Mg2ZnAs2 (P-4m2)

This crystal was built from Mg2CdAs2 (P-4m2; itself a randomly generated crystal) by replacing Cd by Zn.

How was it computed?
Structure relaxed by PBE in the program VASP. Relaxed separately: the machine-learned potential PET-OMat-S.

Computing times, on virtual CPUs of a shared server
Method | k-points | One run
PBE (VASP) | 10×10×6 | 1.7 min on 1 CPU
PET-OMat-S | n/a | under 1 s on 1 CPU
One run is the wall time to compute the 5-atom cell from scratch, at fixed geometry with those k-points, plus any analysis of its bands, orbitals and charges, which differs between methods.

The density of states is a broadened average over interpolated bands, and can be 20% or more from the value at the Fermi level itself.

Where are the atoms?
data_Mg2ZnAs2
_symmetry_space_group_name_H-M 'P-4m2'
_symmetry_Int_Tables_number 115
_cell_length_a 3.923
_cell_length_b 3.923
_cell_length_c 6.539
_cell_angle_alpha 90
_cell_angle_beta 90
_cell_angle_gamma 90
loop_
_atom_site_label
_atom_site_fract_x
_atom_site_fract_y
_atom_site_fract_z
Mg1 0 0.5 0.1627
As1 0.5 0 0.2507
Zn1 0 0 0.5

What does the calculation predict?
Formation energy (eV/atom): PBE gives −0.408, PET-OMat-S gives −0.405
Volume per atom (Å³): PBE gives 20.12, PET-OMat-S gives 20.12
Bulk modulus (GPa): PET-OMat-S gives 61
Density of states within 0.4 eV of E_F (states/eV per atom): PBE gives 0.14

It has no band gap in PBE, and the states at the Fermi level are mainly As p.

What is known of its stability?
At 0 K, PET-OMat-S finds no imaginary vibration in a supercell of 40 atoms.